Relaxed structures from a DFT study of an O vacancy near the interface of amorphous Al2O3 on amorphous In3GaZn2O8

They can include metastable forms and reference structures, such as a clean host or a free molecule. Learned potentials proposed many of the starting structures, and made any amorphous part.

A reaction's end (Al52Ga10H2In30O157Zn20), relaxed in r2SCAN:
271
Lattice="11 0 0 0 11 0 0 0 26.1985" pbc="T T T"
O 7.532 9.485 0.249
O 0.331 10.069 0.22
In 8.24 3.538 0.394
O 5.533 7.177 0.595
In 2.551 3.758 0.653
Zn 6.914 0.24 0.817
Zn 3.59 0.342 0.753
O 9.208 5.204 1.03
Ga 5.727 5.29 1.046
In 3.466 7.468 1.091
O 1.318 7.734 1.148
In 9.387 9.114 1.084
O 5.963 3.213 1.154
O 3.85 5.234 1.417
In 0.08 6.04 1.427
Zn 0.043 2.433 1.637
O 9.177 2.257 1.71
O 3.271 9.684 1.732
O 3.289 2.036 1.904
Zn 1.337 9.713 1.964
O 1.036 3.989 2.275
O 5.841 0.118 2.437
O 9.448 7.505 2.42
O 0.861 0.799 2.562
O 8.854 10.526 2.578
Zn 8.45 5.741 2.737
In 5.33 2.131 2.795
O 6.513 5.657 2.758
O 3.929 7.278 3.158
Zn 4.133 5.203 3.42
Ga 10.328 0.099 3.511
Ga 2.339 1.546 3.469
Zn 8.867 2.738 3.537
O 0.572 6.522 3.62
O 0.251 9.448 3.64
In 4.284 9.465 3.567
O 7.159 1.975 3.941
O 9.44 4.514 4.024
Ga 10.196 7.745 4.133
O 4.711 3.535 4.205
O 6.154 8.93 4.208
In 7.267 10.706 4.155
O 3.543 0.376 4.277
In 0.652 4.446 4.322
Zn 2.316 7.132 4.296
O 10.041 1.509 4.607
In 6.42 6.899 4.589
O 2.664 5.299 4.827
O 1.773 2.586 4.882
O 8.544 7.138 5.023
O 2.956 8.723 5.231
Zn 1.19 9.496 5.384
In 6.316 2.883 5.634
O 8.844 10.164 5.581
O 6.854 5.001 5.688
O 10.852 8.106 5.911
Zn 4.308 0.506 6.049
O 6.34 0.491 5.984
In 8.964 4.995 6.073
In 3.15 3.899 6.196
O 0.117 4.851 6.313
O 5.165 6.941 6.287
In 9.169 1.046 6.478
Zn 1.185 1.596 6.517
O 4.517 2.38 6.613
O 8.138 2.954 6.748
In 8.881 8.416 6.865
O 1.193 10.664 6.869
Zn 0.395 6.575 7.075
In 3.891 8.265 7.14
Zn 5.87 5.484 7.33
O 10.625 1.984 7.521
O 4.294 10.31 7.618
O 2.128 2.845 7.731
O 9.37 6.431 7.664
O 1.794 7.764 7.877
O 7.171 8.741 8.018
In 6.43 10.759 8.002
O 4.178 4.722 8.081
Ga 0.94 9.475 8.221
O 8.363 0.547 8.379
In 3.998 2.549 8.705
O 10.183 9.156 8.794
O 5.952 1.715 8.905
In 7.79 2.769 8.854
O 6.84 4.817 8.92
In 0.391 3.022 9.102
Zn 8.646 5.596 9.26
O 4.37 8.046 9.261
O 9.455 3.848 9.706
Zn 2.296 7.499 9.825
O 1.81 9.658 9.849
In 3.946 10.121 9.877
O 3.245 1.09 10.012
In 6.57 8.184 9.96
In 4.839 5.193 10.06
In 9.278 0.06 10.163
O 6.067 10.233 10.198
Ga 10.172 8.042 10.341
O 10.848 1.351 10.393
O 1.849 3.725 10.395
O 8.515 7.197 10.417
O 0.544 6.893 10.616
Zn 1.482 0.433 10.683
O 4.645 3.239 10.72
Zn 5.971 1.616 10.915
O 7.966 1.656 10.87
O 3.215 6.296 11.061
O 6.027 6.483 11.165
O 9.866 9.507 11.515
Ga 3.014 2.724 11.567
In 9.261 2.924 11.849
In 1.445 5.292 11.85
O 3.727 9.53 12.011
Zn 7.891 6.356 12.139
O 2.106 1.272 12.338
In 4.491 7.474 12.298
O 10.858 3.994 12.434
O 7.974 4.505 12.595
O 6.259 8.582 12.637
O 5.301 1.234 12.679
Zn 5.511 10.35 12.776
O 2.908 4.055 12.851
O 10.025 1.386 13.303
Ga 9.925 8.949 13.292
O 8.702 7.55 13.487
Ga 0.843 1.422 13.624
O 0.628 8.367 13.722
In 2.457 9.469 13.653
O 0.924 5.648 14.025
O 3.402 7.526 14.003
Ga 5.885 2.047 14.197
O 5.681 3.893 14.232
Al 10.97 4.207 14.163
Al 7.529 4.196 14.275
Zn 3.843 4.473 14.372
O 7.698 2.396 14.462
In 7.129 8.503 14.557
O 1.306 10.933 14.604
O 6.33 10.441 14.656
O 0.937 2.865 14.755
O 9.404 9.909 14.808
Al 0.757 7.081 14.944
O 9.453 4.473 15.046
In 9.148 1.066 15.209
O 7.28 5.689 15.341
O 3.063 9.377 15.725
O 10.209 7.244 15.847
O 5.236 1.565 15.921
O 4.041 5.76 15.897
Al 8.968 5.964 15.945
Al 3.637 7.631 15.85
O 5.615 7.676 15.919
O 1.919 6.887 16.225
Al 6.134 0.055 16.274
O 3.004 3.519 16.301
Al 9.76 8.95 16.296
Al 1.818 10.506 16.301
Al 5.763 5.847 16.374
Al 1.238 2.633 16.519
O 8.076 8.449 16.605
O 10.392 2.043 16.708
Al 2.37 5.192 16.698
O 7.82 0.382 16.768
O 2.061 1.13 16.897
Al 4.532 2.853 16.965
O 0.64 4.316 17.034
O 0.258 9.717 16.963
O 5.729 4.174 17.209
Al 9.779 3.586 17.369
O 5.494 9.843 17.386
O 8.877 5.163 17.527
Al 6.532 8.275 17.471
O 8.038 2.874 17.809
O 6.6 6.42 17.947
O 3.854 7.748 17.869
Al 7.256 4.449 18.093
O 2.579 10.237 18.219
Al 7.934 1.208 18.324
Al 4.085 9.406 18.342
O 4.208 2.018 18.465
O 2.533 5.313 18.455
Al 2.529 1.117 18.738
Al 0.783 9.635 18.71
O 1.432 2.587 18.811
Al 2.687 6.978 18.949
Al 1.089 4.378 19.081
O 6.485 0.608 19.165
O 10.189 3.49 19.166
O 1.294 8.006 19.163
O 6.839 8.565 19.231
O 9.333 0.78 19.335
O 10.124 9.115 19.362
Al 10.863 1.832 19.501
O 0.016 5.759 19.452
O 0.829 0.244 19.552
Al 7.194 6.816 19.673
O 7.454 4.779 19.849
Al 10.635 7.447 19.917
Al 5.072 1.547 19.98
Al 9.416 5.041 19.957
O 8.9 6.813 20.039
O 4.531 9.384 20.138
H 7.962 2.768 20.3
Al 6.426 10.024 20.294
Al 9.208 10.271 20.339
O 3.377 0.863 20.418
H 8.449 2.311 20.607
O 3.403 6.821 20.56
O 1.8 4.348 20.915
O 5.905 6.435 20.862
O 5.83 2.892 20.982
O 0.378 1.928 21.263
Al 6.081 4.687 21.327
Al 4.824 7.817 21.27
Al 0.845 0.203 21.441
O 5.647 0.402 21.397
O 1.981 9.836 21.536
Al 3.727 10.439 21.488
O 9.806 4.639 21.642
O 0.112 7.438 21.633
Al 2.911 5.532 21.651
O 10.264 10.476 21.754
O 6.235 8.851 21.89
Al 1.315 3.117 22.082
O 4.319 4.61 22.231
Al 6.478 1.762 22.305
Al 1.648 8.179 22.385
Al 0.081 5.775 22.529
O 3.632 8.383 22.548
Al 7.623 9.658 22.549
O 8.121 2.337 22.777
O 7.142 4.885 22.826
O 1.873 6.355 22.82
O 2.706 2.421 22.997
Al 8.792 4.14 23.02
O 0.617 4.079 23.346
O 3.958 10.945 23.267
O 0.953 0.418 23.416
Al 4.085 3.405 23.513
O 8.955 8.928 23.477
Al 10.422 10.036 23.451
O 7.062 0.104 23.574
O 5.533 2.391 23.695
Al 2.597 0.854 23.849
O 9.767 5.91 23.756
O 0.706 8.825 23.861
O 4.966 6.496 24.03
Al 6.495 5.787 24.229
Al 4.1 7.958 24.191
Al 8.461 1.448 24.286
Al 5.401 10.833 24.32
Al 9.199 7.402 24.417
O 9.802 0.334 24.615
O 9.325 3.409 24.646
O 7.509 7.125 24.845
O 5.349 9.132 24.798
Al 0.053 3.859 24.982
O 3.96 3.401 25.297
O 2.778 8.071 25.331
Al 0.5 0.615 25.391
O 2.318 0.596 25.529
Al 5.643 2.605 25.6
O 6.534 4.618 25.563
Al 0.98 8.416 25.623
O 7.415 1.795 25.68
O 5.155 0.772 25.818
O 10.222 7.779 25.8
Al 6.505 8.235 25.808
O 0.463 2.343 25.876
O 0.992 4.975 25.978

A reaction's end (Al52Ga10H2In30O157Zn20), relaxed in r2SCAN:
271
Lattice="11 0 0 0 11 0 0 0 26.1985" pbc="T T T"
O 0.333 10.11 0.196
O 7.541 9.515 0.262
In 8.231 3.571 0.426
In 2.543 3.804 0.649
O 5.554 7.207 0.613
Zn 3.564 0.408 0.8
Zn 6.937 0.274 0.851
O 9.221 5.232 1.015
In 3.487 7.517 1.049
Ga 5.728 5.321 1.062
O 1.354 7.774 1.117
In 9.393 9.147 1.095
O 5.975 3.255 1.184
O 3.851 5.274 1.411
In 0.086 6.096 1.412
Zn 0.042 2.479 1.627
O 9.178 2.282 1.725
O 3.277 9.721 1.725
O 3.292 2.094 1.931
Zn 1.343 9.746 1.95
O 1.036 4.031 2.262
O 9.451 7.532 2.423
O 5.849 0.147 2.464
O 0.862 0.834 2.546
O 8.852 10.562 2.575
Zn 8.465 5.765 2.736
In 5.332 2.163 2.816
O 6.53 5.687 2.764
O 3.921 7.315 3.132
Zn 4.122 5.24 3.416
Ga 10.335 0.131 3.499
Ga 2.334 1.575 3.474
Zn 8.871 2.759 3.554
O 0.577 6.556 3.602
O 0.256 9.478 3.627
In 4.289 9.486 3.563
O 7.162 2.002 3.957
O 9.448 4.538 4.02
Ga 10.199 7.771 4.136
O 4.715 3.58 4.218
O 6.156 8.943 4.209
In 7.266 10.722 4.167
O 3.533 0.395 4.277
In 0.657 4.48 4.312
Zn 2.319 7.163 4.28
O 10.049 1.526 4.611
In 6.43 6.915 4.596
O 2.66 5.331 4.828
O 1.768 2.617 4.879
O 8.552 7.155 5.026
O 2.962 8.745 5.227
Zn 1.197 9.519 5.375
In 6.319 2.905 5.648
O 8.846 10.172 5.579
O 6.866 5.02 5.697
O 10.86 8.127 5.907
Zn 4.306 0.514 6.05
O 6.337 0.498 5.988
In 8.972 5.008 6.076
In 3.156 3.919 6.188
O 0.122 4.868 6.305
O 5.161 6.948 6.284
In 9.17 1.053 6.477
Zn 1.186 1.611 6.508
O 4.516 2.39 6.607
O 8.144 2.962 6.75
In 8.885 8.427 6.87
O 1.195 10.678 6.867
Zn 0.402 6.589 7.07
In 3.892 8.277 7.137
Zn 5.871 5.499 7.334
O 10.628 1.985 7.519
O 4.291 10.32 7.621
O 2.13 2.858 7.718
O 9.379 6.443 7.666
O 1.798 7.774 7.87
O 7.171 8.742 8.021
In 6.426 10.759 8.005
O 4.183 4.727 8.08
Ga 0.944 9.482 8.214
O 8.361 0.544 8.372
In 3.994 2.552 8.699
O 10.186 9.161 8.794
O 5.947 1.713 8.904
In 7.783 2.765 8.853
O 6.841 4.818 8.918
In 0.392 3.023 9.096
Zn 8.65 5.593 9.254
O 4.369 8.053 9.26
O 9.453 3.842 9.691
Zn 2.306 7.499 9.816
O 1.81 9.659 9.845
In 3.945 10.124 9.887
O 3.236 1.095 10.011
In 6.569 8.18 9.963
In 4.848 5.181 10.063
In 9.275 0.043 10.152
O 6.067 10.23 10.202
Ga 10.175 8.035 10.337
O 10.834 1.351 10.39
O 1.864 3.717 10.373
O 8.517 7.191 10.413
O 0.551 6.889 10.6
Zn 1.468 0.426 10.674
O 4.649 3.228 10.72
Zn 5.969 1.615 10.924
O 7.96 1.635 10.861
O 3.222 6.289 11.052
O 6.029 6.478 11.166
O 9.868 9.497 11.516
Ga 3.01 2.702 11.553
In 9.27 2.893 11.824
In 1.453 5.283 11.827
O 3.724 9.521 12.016
Zn 7.895 6.323 12.127
O 2.095 1.252 12.328
In 4.488 7.464 12.301
O 10.873 3.962 12.387
O 7.958 4.46 12.553
O 6.253 8.571 12.642
O 5.297 1.217 12.689
O 2.901 4.034 12.835
Zn 5.523 10.338 12.784
O 10.013 1.36 13.303
Ga 9.919 8.93 13.293
O 8.7 7.526 13.472
Ga 0.83 1.403 13.61
O 0.623 8.361 13.731
In 2.453 9.457 13.66
O 0.904 5.644 13.981
O 3.387 7.505 13.998
Al 10.966 4.193 14.111
Ga 5.875 2.016 14.221
O 5.679 3.863 14.225
Al 7.542 4.157 14.243
Zn 3.831 4.414 14.365
O 7.689 2.362 14.478
In 7.135 8.471 14.556
O 1.314 10.935 14.613
O 0.939 2.862 14.721
O 6.379 10.429 14.658
O 9.395 9.871 14.823
Al 0.745 7.056 14.934
O 9.445 4.462 14.96
In 9.135 1.029 15.215
O 7.281 5.641 15.306
O 3.046 9.348 15.73
O 10.196 7.207 15.843
Al 3.622 7.587 15.841
O 5.224 1.502 15.939
O 4.024 5.704 15.885
Al 8.968 5.908 15.92
O 5.602 7.6 15.881
O 1.907 6.834 16.211
Al 6.172 0.019 16.286
O 2.995 3.463 16.298
Al 5.756 5.736 16.32
Al 9.744 8.908 16.315
Al 1.806 10.49 16.309
Al 1.221 2.605 16.473
O 8.053 8.396 16.623
O 10.392 2.025 16.673
Al 2.374 5.146 16.701
O 7.851 0.336 16.816
O 2.011 1.113 16.944
Al 4.499 2.769 16.994
O 0.261 9.675 16.967
O 0.655 4.262 17.066
O 5.716 4.067 17.179
Al 9.774 3.516 17.415
Al 6.471 8.163 17.424
O 5.506 9.796 17.352
O 8.884 5.088 17.488
O 8.046 2.818 17.826
O 3.848 7.726 17.826
O 6.601 6.264 17.886
Al 7.244 4.381 18.07
O 2.578 10.213 18.227
Al 4.094 9.385 18.311
Al 7.918 1.171 18.377
O 4.146 1.974 18.518
O 2.554 5.291 18.457
Al 0.827 9.6 18.71
Al 2.493 1.091 18.794
O 1.436 2.579 18.924
Al 2.724 6.956 18.946
O 6.408 0.638 19.149
Al 1.107 4.369 19.086
O 10.175 3.475 19.204
O 1.321 7.963 19.183
O 6.559 8.337 19.184
O 0.014 5.733 19.44
O 10.188 9.107 19.353
O 9.318 0.916 19.463
O 0.825 0.225 19.575
Al 10.876 1.86 19.606
Al 7.164 6.695 19.62
H 7.968 9.906 19.587
O 7.471 4.697 19.84
Al 9.403 5.018 19.936
O 8.878 6.79 19.927
Al 10.616 7.418 19.866
Al 5.021 1.499 20.035
O 4.542 9.415 20.086
Al 6.412 9.979 20.148
Al 9.329 10.331 20.294
O 3.326 0.802 20.52
O 3.494 6.837 20.531
O 1.81 4.407 20.945
O 5.953 6.353 20.892
O 5.842 2.83 21.012
Al 4.977 7.834 21.137
O 0.424 1.911 21.342
Al 6.088 4.62 21.343
O 5.648 0.326 21.415
Al 0.944 0.179 21.456
O 9.774 4.657 21.646
Al 2.957 5.592 21.646
O 10.994 7.394 21.612
O 2.004 9.743 21.588
Al 3.784 10.319 21.583
H 8.15 10.725 21.606
O 6.502 8.854 21.681
O 10.381 10.39 21.725
Al 1.358 3.148 22.095
O 4.324 4.611 22.239
Al 6.459 1.69 22.34
Al 1.436 8.191 22.354
Al 0.06 5.761 22.517
O 3.98 8.546 22.46
O 8.119 2.308 22.707
Al 7.544 9.723 22.743
O 7.133 4.861 22.849
O 1.906 6.476 22.768
O 2.712 2.458 23.037
Al 8.744 4.074 22.961
O 0.644 4.136 23.335
O 3.947 10.988 23.349
O 0.977 0.395 23.455
Al 4.1 3.431 23.538
O 8.935 8.983 23.54
Al 10.4 10.096 23.455
O 6.968 0.16 23.68
O 5.542 2.416 23.723
O 9.839 5.938 23.815
Al 2.595 0.906 23.895
O 0.617 8.813 23.858
O 4.961 6.513 24.06
Al 4.139 8.014 24.122
Al 6.495 5.803 24.233
Al 8.488 1.562 24.301
Al 9.227 7.429 24.438
Al 5.35 10.882 24.427
O 9.791 0.402 24.595
O 9.298 3.406 24.593
O 7.522 7.143 24.839
O 5.395 9.156 24.803
Al 0.017 3.948 24.96
O 3.971 3.444 25.319
O 2.794 8.156 25.26
Al 0.487 0.675 25.394
O 2.301 0.711 25.581
Al 5.65 2.652 25.628
O 6.535 4.644 25.579
Al 0.987 8.454 25.609
O 7.421 1.846 25.698
O 10.228 7.798 25.844
Al 6.529 8.251 25.824
O 5.149 0.831 25.904
O 0.407 2.413 25.854
O 0.993 5.028 25.966

A reaction's end (Al52Ga10H2In30O157Zn20), relaxed in r2SCAN:
271
Lattice="11 0 0 0 11 0 0 0 26.1985" pbc="T T T"
O 7.532 9.486 0.248
O 0.331 10.07 0.22
In 8.243 3.539 0.389
O 5.533 7.176 0.594
In 2.55 3.758 0.654
Zn 6.914 0.241 0.819
Zn 3.588 0.342 0.753
O 9.208 5.205 1.03
Ga 5.727 5.288 1.047
In 3.466 7.468 1.091
O 1.318 7.734 1.148
In 9.386 9.114 1.084
O 5.961 3.213 1.154
O 3.85 5.234 1.417
In 0.08 6.04 1.428
Zn 0.042 2.432 1.637
O 9.176 2.257 1.708
O 3.27 9.684 1.732
O 3.288 2.036 1.904
Zn 1.337 9.713 1.965
O 1.036 3.989 2.275
O 5.84 0.118 2.437
O 9.447 7.506 2.42
O 0.86 0.799 2.562
O 8.852 10.527 2.578
Zn 8.45 5.741 2.737
In 5.329 2.131 2.795
O 6.513 5.657 2.758
O 3.929 7.278 3.158
Zn 4.133 5.203 3.421
Ga 10.327 0.099 3.511
Ga 2.338 1.546 3.469
Zn 8.865 2.739 3.535
O 0.571 6.522 3.621
O 0.25 9.448 3.64
In 4.284 9.465 3.567
O 7.158 1.975 3.941
O 9.44 4.513 4.024
Ga 10.195 7.745 4.133
O 4.71 3.535 4.205
O 6.153 8.93 4.209
In 7.266 10.707 4.155
O 3.543 0.376 4.277
In 0.651 4.445 4.322
Zn 2.316 7.132 4.296
O 10.04 1.51 4.606
In 6.42 6.899 4.589
O 2.663 5.299 4.827
O 1.772 2.586 4.883
O 8.544 7.137 5.023
O 2.956 8.723 5.23
Zn 1.189 9.496 5.383
In 6.316 2.883 5.633
O 8.845 10.164 5.58
O 6.853 5.001 5.688
O 10.852 8.106 5.91
Zn 4.308 0.505 6.049
O 6.34 0.491 5.984
In 8.963 4.996 6.073
In 3.15 3.898 6.195
O 0.117 4.85 6.314
O 5.163 6.94 6.287
In 9.168 1.047 6.477
Zn 1.185 1.595 6.518
O 4.516 2.38 6.614
O 8.138 2.954 6.748
In 8.881 8.416 6.864
O 1.195 10.663 6.87
Zn 0.395 6.574 7.074
In 3.89 8.264 7.139
Zn 5.869 5.483 7.329
O 10.625 1.98 7.522
O 4.295 10.309 7.618
O 2.127 2.845 7.731
O 9.37 6.431 7.664
O 1.793 7.764 7.878
O 7.17 8.741 8.016
In 6.43 10.759 8.002
O 4.177 4.721 8.081
Ga 0.94 9.475 8.221
O 8.362 0.548 8.379
In 3.998 2.549 8.705
O 10.183 9.156 8.794
O 5.951 1.714 8.906
In 7.789 2.769 8.854
O 6.839 4.817 8.92
In 0.39 3.022 9.101
Zn 8.645 5.595 9.26
O 4.37 8.044 9.26
O 9.455 3.848 9.706
Zn 2.294 7.499 9.825
O 1.81 9.657 9.85
In 3.946 10.12 9.876
O 3.245 1.089 10.012
In 6.569 8.181 9.955
In 4.838 5.193 10.059
In 9.278 0.06 10.162
O 6.067 10.231 10.198
Ga 10.171 8.042 10.34
O 10.848 1.352 10.394
O 1.847 3.726 10.396
O 8.514 7.197 10.416
O 0.542 6.894 10.618
Zn 1.483 0.434 10.681
O 4.644 3.24 10.721
Zn 5.97 1.616 10.914
O 7.965 1.656 10.871
O 3.214 6.297 11.062
O 6.026 6.483 11.164
O 9.865 9.507 11.515
Ga 3.013 2.726 11.567
In 9.262 2.925 11.848
In 1.443 5.293 11.851
O 3.728 9.53 12.01
Zn 7.89 6.357 12.139
O 2.106 1.273 12.337
In 4.491 7.474 12.298
O 10.857 3.994 12.437
O 7.976 4.506 12.598
O 6.258 8.581 12.64
O 5.302 1.233 12.679
Zn 5.513 10.349 12.774
O 2.907 4.056 12.852
O 10.026 1.386 13.303
Ga 9.925 8.949 13.292
O 8.702 7.55 13.489
Ga 0.844 1.423 13.624
O 0.628 8.367 13.723
In 2.457 9.469 13.652
O 0.923 5.648 14.027
O 3.402 7.526 14.003
Ga 5.885 2.045 14.197
O 5.681 3.892 14.232
Al 10.97 4.206 14.166
Al 7.527 4.195 14.276
Zn 3.844 4.473 14.372
O 7.698 2.396 14.464
In 7.13 8.504 14.557
O 1.306 10.933 14.602
O 6.331 10.443 14.656
O 0.937 2.864 14.757
O 9.404 9.909 14.808
Al 0.757 7.082 14.944
O 9.455 4.47 15.053
In 9.149 1.066 15.21
O 7.281 5.688 15.342
O 3.063 9.378 15.724
O 10.21 7.244 15.849
Al 3.638 7.631 15.85
O 5.237 1.566 15.921
O 4.042 5.761 15.897
Al 8.968 5.965 15.946
O 5.615 7.677 15.919
O 1.92 6.888 16.226
Al 6.135 0.056 16.274
O 3.005 3.52 16.301
Al 9.76 8.95 16.297
Al 1.818 10.506 16.3
Al 5.763 5.848 16.375
Al 1.238 2.633 16.521
O 8.077 8.449 16.606
O 10.393 2.043 16.71
Al 2.37 5.193 16.697
O 7.822 0.382 16.768
O 2.063 1.13 16.896
Al 4.533 2.854 16.965
O 0.64 4.317 17.033
O 0.259 9.717 16.963
O 5.728 4.175 17.21
Al 9.779 3.588 17.366
O 5.494 9.843 17.386
O 8.876 5.166 17.53
Al 6.532 8.275 17.471
O 8.038 2.875 17.808
O 6.6 6.421 17.948
O 3.855 7.749 17.869
Al 7.256 4.449 18.094
O 2.579 10.237 18.219
Al 7.934 1.209 18.323
Al 4.086 9.407 18.342
O 4.208 2.019 18.465
O 2.533 5.314 18.454
Al 2.53 1.118 18.736
Al 0.783 9.636 18.709
O 1.432 2.587 18.807
Al 2.687 6.978 18.949
Al 1.089 4.378 19.08
O 6.485 0.609 19.163
O 10.189 3.492 19.165
O 1.294 8.006 19.162
O 6.838 8.566 19.231
O 9.332 0.78 19.335
O 10.124 9.116 19.36
Al 10.863 1.833 19.499
O 0.017 5.759 19.453
O 0.829 0.245 19.55
Al 7.195 6.817 19.673
O 7.453 4.781 19.849
Al 10.635 7.448 19.916
Al 5.072 1.548 19.979
Al 9.416 5.041 19.957
O 8.9 6.813 20.039
O 4.531 9.385 20.138
H 7.958 2.767 20.302
Al 6.427 10.025 20.294
Al 9.208 10.271 20.339
O 3.378 0.863 20.418
H 8.448 2.309 20.603
O 3.403 6.822 20.559
O 1.801 4.347 20.913
O 5.905 6.437 20.862
O 5.829 2.895 20.98
O 0.378 1.929 21.261
Al 6.081 4.69 21.327
Al 4.824 7.818 21.27
Al 0.845 0.204 21.44
O 5.65 0.406 21.398
O 1.98 9.836 21.535
Al 3.725 10.438 21.488
O 9.805 4.639 21.642
O 0.112 7.439 21.632
Al 2.911 5.532 21.65
O 10.264 10.477 21.753
O 6.234 8.853 21.891
Al 1.315 3.118 22.082
O 4.319 4.611 22.23
Al 6.476 1.769 22.302
Al 1.648 8.179 22.385
Al 0.081 5.776 22.528
O 3.631 8.384 22.547
Al 7.623 9.656 22.549
O 8.12 2.336 22.78
O 7.142 4.885 22.826
O 1.873 6.355 22.818
O 2.705 2.421 22.996
Al 8.792 4.139 23.022
O 0.619 4.082 23.345
O 3.958 10.946 23.266
O 0.952 0.418 23.415
Al 4.084 3.406 23.513
O 8.956 8.928 23.475
Al 10.424 10.036 23.451
O 7.064 0.1 23.578
O 5.532 2.391 23.695
Al 2.597 0.855 23.849
O 9.769 5.915 23.754
O 0.707 8.825 23.861
O 4.967 6.496 24.029
Al 6.495 5.787 24.229
Al 4.1 7.957 24.191
Al 8.45 1.432 24.283
Al 5.4 10.832 24.32
Al 9.199 7.404 24.417
O 9.801 0.332 24.614
O 9.326 3.418 24.647
O 7.508 7.126 24.844
O 5.348 9.132 24.798
Al 0.054 3.861 24.982
O 3.96 3.402 25.297
O 2.777 8.07 25.331
Al 0.499 0.615 25.391
O 2.317 0.596 25.529
Al 5.642 2.605 25.601
O 6.534 4.618 25.563
Al 0.98 8.416 25.624
O 7.415 1.794 25.68
O 5.154 0.772 25.817
O 10.221 7.781 25.8
Al 6.504 8.236 25.809
O 0.463 2.344 25.875
O 0.993 4.975 25.978
